Relaxed structures from a DFT study of gaseous ZrOCl; name: chlorooxozirconium

They can include metastable forms and fragments. An ion may have rearranged or come apart. Learned potentials proposed many of the starting structures.

The neutral form of ZrOCl (1 Cl, 1 O and 1 Zr atoms, doublet), relaxed in ωB97X-D3(BJ):
3
pbc="F F F"
Zr 0.188 0.432 0.628
O 1.524 -0.511 0.097
Cl -1.712 0.079 -0.725

The cation of ZrOCl (1 Cl, 1 O and 1 Zr atoms, charge +1, singlet), relaxed in ωB97X-D3(BJ):
3
pbc="F F F"
Zr 0.195 0.448 0.625
O 1.44 -0.529 0.059
Cl -1.635 0.081 -0.684

The anion of ZrOCl (1 Cl, 1 O and 1 Zr atoms, charge -1, singlet), relaxed in ωB97X-D3(BJ):
3
pbc="F F F"
Zr 0.206 0.437 0.625
O 1.578 -0.524 0.117
Cl -1.784 0.086 -0.742
